Relaxed point defects in Mg3TeSe2 (Cmc21)

Each is one defect in a periodic cell, named by the atoms that it adds and removes. Nearby atoms may have rearranged, and its site needn't be the most stable one. Unless it was free, the lattice is the bulk crystal's, which may come from another functional.

One interstitial Mg atom (Mg49Se32Te16, charge +2), relaxed in r2SCAN+rVV10:
97
Lattice="0 14.9546 0 -12.9914 7.4773 0 0 7.4773 13.9824" pbc="T T T"
Mg -4.275 2.555 0.068
Mg -10.699 6.337 0.096
Mg -2.285 6.31 0.089
Mg -4.112 10.054 0.072
Mg -2.345 13.754 0.063
Mg -8.765 17.62 0.087
Mg -10.847 11.281 1.135
Te -12.974 9.953 2.547
Se -8.82 10.056 2.515
Se -10.795 13.62 2.539
Te -6.549 6.192 2.612
Te -0.014 9.893 2.635
Se -4.306 10.015 2.633
Te -6.461 13.689 2.642
Se -2.186 13.733 2.633
Se -4.289 17.494 2.64
Se -2.261 6.275 2.651
Se -8.716 17.452 2.653
Se -10.796 21.186 2.658
Mg -6.5 8.878 3.314
Mg -0.107 5.185 3.432
Mg -0.004 12.583 3.385
Mg -6.49 16.378 3.382
Mg -4.257 4.941 3.573
Mg -10.722 8.587 3.611
Mg -2.328 8.674 3.59
Mg -8.696 12.448 3.63
Mg -4.178 12.407 3.579
Mg -10.71 16.139 3.57
Mg -2.36 16.102 3.564
Mg -8.807 19.849 3.598
Te -6.531 8.786 6.086
Se -4.271 12.461 6.137
Se -10.793 16.175 6.134
Se -2.194 16.187 6.108
Se -4.314 19.942 6.133
Se -10.793 23.666 6.15
Se -2.221 8.717 6.152
Te -12.99 12.526 6.162
Se -8.709 12.465 6.159
Te -6.501 16.265 6.157
Se -8.718 19.922 6.162
Te -12.988 19.986 6.167
Mg -6.476 13.567 6.844
Mg -0.011 9.817 6.868
Mg -0.01 17.306 6.858
Mg -6.518 21.05 6.86
Mg -2.32 6.312 7.045
Mg -4.232 10.054 7.029
Mg -4.188 17.539 7.027
Mg -8.794 10.056 7.057
Mg -10.698 13.801 7.099
Mg -2.284 13.79 7.076
Mg -8.801 17.523 7.07
Mg -10.702 21.259 7.081
Se -4.325 9.987 9.596
Te -6.491 13.627 9.613
Te -0.023 17.418 9.622
Se -4.258 17.467 9.593
Se -2.23 21.184 9.608
Se -8.699 24.964 9.613
Te -0.018 9.902 9.679
Se -10.788 13.749 9.669
Se -2.191 13.717 9.66
Se -8.704 17.459 9.661
Te -6.526 21.129 9.655
Se -10.783 21.224 9.668
Mg -6.458 16.327 10.216
Mg -12.976 20.079 10.318
Mg -0.017 20.104 10.328
Mg -6.513 23.829 10.334
Mg -2.359 8.623 10.479
Mg -8.79 12.398 10.546
Mg -4.198 12.372 10.532
Mg -2.294 16.126 10.547
Mg -4.217 19.854 10.53
Mg -10.708 23.66 10.484
Mg -10.698 16.143 10.572
Mg -8.812 19.856 10.56
Te -6.27 16.146 13.007
Se -2.354 8.65 13.066
Se -4.226 12.412 13.114
Se -8.703 12.519 13.121
Se -2.15 16.167 13.123
Se -4.327 19.903 13.112
Te -0.008 20.081 13.117
Te -6.561 23.721 13.121
Se -10.784 23.874 13.057
Se -10.761 16.303 13.218
Se -8.807 19.858 13.227
Te -12.896 19.973 13.192
Mg -0.177 9.713 13.653
Mg -6.443 13.498 13.822
Mg -0.027 17.4 13.834
Mg -6.512 21.034 13.85
Mg -8.477 17.346 13.863
Mg -10.668 21.559 13.915
